Relaxed surfaces of AlFe5S8 (F-43m)

Miller indices refer to the conventional cell with roughly a = 9.4 Å. A slab's termination, or an adsorbate's site, needn't be the most stable one. Unless it was free, the lattice is the bulk crystal's, which may come from another functional.

A (100) slab (3 Al, 15 Fe and 24 S atoms), relaxed in PBEsol with the first 14 atoms held:
42
Lattice="6.5624 0 0 0 6.5624 0 0 0 27.0437" pbc="T T F"
Fe 0 3.281 11.71
S 3.281 1.439 12.727
S 3.281 5.124 12.727
S 0 1.622 12.883
S 0 4.94 12.883
Fe 1.441 0 13.011
Fe 5.121 0 13.011
Al 3.281 3.281 14.03
Fe 0 1.441 15.049
Fe 0 5.121 15.049
S 1.622 0 15.178
S 4.94 0 15.178
S 1.439 3.281 15.333
S 5.124 3.281 15.333
S 0 1.942 7.943
S 0 4.621 7.943
S 3.281 1.823 7.987
S 3.281 4.739 7.987
Fe 1.724 3.281 8.503
Fe 4.838 3.281 8.503
Fe 3.281 0 8.911
Al 0 0 9.104
Fe 3.281 1.948 10.367
Fe 3.281 4.614 10.367
S 1.814 0 10.525
S 4.748 0 10.525
S 1.612 3.281 10.544
S 4.95 3.281 10.544
Fe 3.281 0 16.282
S 3.281 1.691 17.391
S 0 1.826 17.424
S 0 4.736 17.424
S 3.281 4.871 17.391
Fe 1.782 3.281 17.715
Fe 4.78 3.281 17.715
Al 0 0 18.82
Fe 3.281 1.788 19.449
Fe 3.281 4.775 19.449
S 1.745 3.281 19.899
S 4.817 3.281 19.899
S 1.945 0 19.988
S 4.617 0 19.988

A (100) slab (6 Al, 30 Fe and 48 S atoms), relaxed in PBEsol with the first 30 atoms held:
84
Lattice="6.5624 0 0 0 13.1247 0 0 0 28.0609" pbc="T T F"
Fe 3.281 0 11.71
Fe 3.281 6.562 11.71
S 1.439 3.281 12.727
S 5.124 3.281 12.727
S 1.439 9.844 12.727
S 5.124 9.844 12.727
S 1.622 0 12.883
S 4.94 0 12.883
S 1.622 6.562 12.883
S 4.94 6.562 12.883
Fe 0 1.441 13.011
Fe 0 5.121 13.011
Fe 0 8.004 13.011
Fe 0 11.684 13.011
Al 3.281 3.281 14.03
Al 3.281 9.844 14.03
Fe 1.441 0 15.049
Fe 5.121 0 15.049
Fe 1.441 6.562 15.049
Fe 5.121 6.562 15.049
S 0 1.622 15.178
S 0 4.94 15.178
S 0 8.185 15.178
S 0 11.502 15.178
S 3.281 1.439 15.333
S 3.281 5.124 15.333
S 3.281 8.001 15.333
S 3.281 11.686 15.333
Fe 0 3.281 16.351
Fe 0 9.844 16.351
S 1.863 3.28 8.017
S 4.7 3.28 8.017
S 1.936 6.664 7.978
S 4.627 6.664 7.978
S 1.935 13.022 7.98
S 4.627 13.022 7.98
S 1.645 9.844 8.211
S 4.918 9.844 8.211
Fe 3.281 1.634 8.496
Fe 3.281 4.928 8.497
Fe 3.281 8.481 8.527
Fe 3.281 11.207 8.529
Fe 0 3.279 8.899
Al 0 6.619 9.168
Al 0 13.069 9.171
Fe 1.946 3.28 10.346
Fe 4.617 3.28 10.346
Fe 1.78 9.843 10.393
Fe 4.782 9.843 10.393
S 3.281 1.609 10.541
S 0 1.818 10.514
S 0 4.743 10.51
S 3.281 4.954 10.541
S 3.281 8.257 10.604
S 3.281 11.429 10.607
S 0 8.377 10.657
S 0 11.311 10.66
S 1.823 6.563 17.414
S 4.739 6.563 17.414
S 1.808 0 17.531
S 4.755 0 17.531
S 1.662 3.31 17.475
S 4.9 3.31 17.475
S 1.659 9.815 17.478
S 4.903 9.815 17.478
Fe 3.281 1.91 17.665
Fe 3.281 4.789 17.714
Fe 3.281 8.338 17.715
Fe 3.281 11.212 17.665
Al 0 6.562 18.826
Al 0 13.122 18.967
Fe 3.281 13.123 19.162
Fe 1.783 3.379 19.53
Fe 4.78 3.379 19.53
Fe 1.782 9.743 19.533
Fe 4.781 9.743 19.533
S 3.281 4.924 19.897
S 3.281 8.199 19.898
S 3.281 1.851 20.039
S 0 2.016 20.025
S 0 11.106 20.03
S 3.281 11.27 20.039
S 0 4.692 20.106
S 0 8.429 20.11

A (210) slab (5 Al, 25 Fe and 40 S atoms), relaxed in PBEsol with the first 29 atoms held:
70
Lattice="9.2806 0 0 -4.6403 10.376 0 0 0 25.9371" pbc="T T F"
Al 0 2.075 10.893
S 3.337 5.643 11.22
Fe 3.621 0.708 11.349
S 5.788 0.536 11.406
S -1.147 5.713 11.429
S 1.303 0.327 11.476
Fe 1.019 5.77 11.601
Fe 2.32 9.338 11.931
Fe 5.659 2.531 12.261
S 3.493 2.588 12.433
S -3.337 7.974 12.386
Fe -1.019 7.593 12.513
S 1.147 7.765 12.455
S 7.978 2.658 12.641
Al 4.64 6.226 12.969
S -1.303 9.793 13.296
Fe -1.019 4.858 13.424
S 1.147 4.686 13.482
S 3.493 9.863 13.505
S 5.943 4.477 13.551
Fe -3.621 9.92 13.677
Fe 2.32 3.113 14.006
Fe 1.019 6.681 14.336
S 1.147 1.539 14.531
S 5.943 1.748 14.461
S -1.147 6.739 14.508
Fe 8.262 1.367 14.588
S 3.337 6.808 14.717
Al 4.64 0 15.044
S 3.622 8.04 7.249
S -1.624 8.976 7.401
S 0.748 0.308 7.836
Fe -3.73 8.561 7.966
S 1.331 10.335 8.207
Fe 3.483 9.874 8.482
Al 0.161 8.463 8.777
S 7.829 1.662 9.146
S 3.504 1.656 9.228
Fe -2.271 10.261 9.158
S 1.475 6.699 9.291
S 5.869 6.853 9.285
Fe 3.707 7.312 9.333
Fe 5.609 1.641 9.692
Fe 6.936 5.237 9.866
S 1.373 3.81 10.324
S 5.782 3.682 10.391
Fe -3.642 8.724 10.364
S 3.566 9.082 10.399
Fe 3.609 3.392 10.547
S -1.179 8.876 10.576
S -1.263 3.564 15.37
Fe 3.628 9.073 15.403
S 3.518 3.527 15.536
Fe 5.713 3.632 15.632
S 1.379 8.65 15.625
S -3.466 8.847 15.6
Fe -2.35 7.236 16.058
Fe 0.963 0.532 16.313
S 5.78 5.639 16.466
S 8.11 0.493 16.6
Fe 3.59 5.319 16.582
S 1.36 5.765 16.557
S 3.22 0.579 16.816
Al -0.055 4.092 17.283
S 5.64 2.35 17.421
Fe 3.517 2.767 17.477
S 1.294 2.265 17.789
Fe 5.582 4.309 18.084
S 3.541 4.602 18.657
S -1.692 4.483 18.85

A (511) slab (6 Al, 30 Fe and 48 S atoms), relaxed in PBEsol with the first 37 atoms held:
84
Lattice="6.5624 0 0 -3.2812 17.0495 0 0 0 26.0884" pbc="T T F"
Fe 3.281 13.261 10.948
Fe 3.281 1.493 11.09
Fe -1.84 9.749 11.307
Fe 1.84 9.749 11.307
Al 0 6.315 11.394
S 0 11.211 11.425
S 1.659 2.845 11.605
S 4.904 2.845 11.605
S 3.281 11.345 11.625
Fe 3.281 4.267 11.874
S 0 14.757 12.428
S 3.281 14.538 12.528
S 1.843 5.96 12.648
S 4.72 5.96 12.648
Fe 0 2.526 12.734
Fe 3.281 7.808 12.876
Fe -1.84 16.064 13.093
Fe 1.84 16.064 13.093
S 3.281 0.476 13.211
Al 0 12.629 13.18
S 0 0.611 13.411
S -1.659 9.16 13.391
S 1.659 9.16 13.391
Fe 3.281 10.581 13.66
S 3.281 4.022 14.214
S 0 3.803 14.314
S -1.843 12.275 14.434
S 1.843 12.275 14.434
Fe 0 8.841 14.52
Fe 3.281 14.123 14.662
Fe 1.441 5.329 14.879
Fe 5.121 5.329 14.879
Al 3.281 1.894 14.966
S 3.281 6.791 14.997
S 0 6.925 15.197
S -1.659 15.474 15.177
S 1.659 15.474 15.177
S 3.275 13.12 7.049
S -0.002 12.859 7.12
S 3.279 15.652 7.897
Fe -1.497 14.223 7.993
Fe 1.489 14.233 7.992
S -0.01 15.812 7.953
S 3.432 1.863 8.919
S 0.108 2.473 8.873
Al 3.266 11.823 8.888
S -1.515 10.491 9.032
S 1.499 10.472 9.037
Fe -0.001 12.232 9.216
S -0.494 5.307 9.403
Al 0.014 0.252 9.487
Fe 2.087 3.304 9.627
Fe 4.719 3.436 9.63
Fe 4.46 6.781 9.664
S 3.258 5.102 9.806
S -1.554 13.628 9.966
S 1.555 13.632 9.963
Fe 0 15.169 10.052
S -0.08 8.383 10.614
S 3.342 8.201 10.7
S -1.465 16.765 10.837
S 1.484 16.768 10.838
Fe 3.281 16.948 15.317
S 0.001 10.139 16.036
S 3.281 10.27 16.003
S 1.381 1.486 16.234
S 5.181 1.484 16.234
Fe -0.003 3.291 16.294
Fe 3.291 4.928 16.319
Fe 0 15.153 16.293
Fe -1.563 11.645 16.656
Fe 1.562 11.646 16.655
S 3.282 13.112 16.782
Al 3.28 8.124 16.894
S 0 13.221 16.887
Fe -0.002 6.273 17.136
S 5.096 4.646 17.215
S 1.475 4.654 17.186
S -1.354 7.827 18.072
S 1.351 7.826 18.072
Fe -0.003 9.697 18.056
Fe 0 12.111 18.605
S -1.693 10.929 18.735
S 1.692 10.926 18.734

A (311) slab (4 Al, 20 Fe and 32 S atoms), relaxed in PBEsol with the first 23 atoms held:
56
Lattice="6.5624 0 0 -3.2812 10.8825 0 0 0 24.6338" pbc="T T F"
Al 0 0 10.261
Fe 0 8.784 10.398
Fe 1.84 3.402 10.738
Fe 4.722 3.402 10.738
Fe 3.281 6.925 10.961
S 0 4.825 11.095
S 3.281 4.925 11.314
S -1.439 10.327 11.44
S 1.439 10.327 11.44
Fe 3.281 1.23 11.967
S 1.659 2.479 12.698
S 4.904 2.479 12.698
S 3.281 7.925 12.729
S 0 8.158 12.666
Al 0 5.936 13.059
Fe 3.281 3.837 13.196
Fe -1.84 9.338 13.537
Fe 1.84 9.338 13.537
Fe 0 1.979 13.759
S 0 10.761 13.893
S 3.281 10.861 14.112
S 1.843 5.38 14.238
S 4.72 5.38 14.238
S 3.281 7.359 6.97
S 0 7.027 7.135
S 1.536 1.63 7.255
S 5.026 1.63 7.255
Fe 0 2.854 7.898
Fe 3.281 1.042 8.102
Fe -1.506 8.302 8.113
Fe 1.506 8.302 8.113
S 3.281 9.731 8.273
S 0 9.859 8.433
S 1.468 4.474 8.647
S 5.094 4.474 8.647
Al 3.281 5.865 8.61
Fe 0 6.166 9.181
S 3.281 2.001 9.918
S 0 2.25 9.956
S -1.589 7.437 9.995
S 1.589 7.437 9.995
Fe 3.281 7.064 14.785
S -1.569 8.169 15.385
S 1.569 8.169 15.385
S 0 3.089 15.555
Fe 0 6.816 15.732
Fe 3.281 9.437 15.833
Al 3.281 0.802 16.004
Fe 0 1.036 15.984
Fe 1.481 4.59 16.227
Fe 5.081 4.59 16.227
S 3.281 3.12 16.312
S 3.281 5.819 16.733
S -1.847 10.767 17.06
S 1.847 10.767 17.06
S 0 5.603 17.424
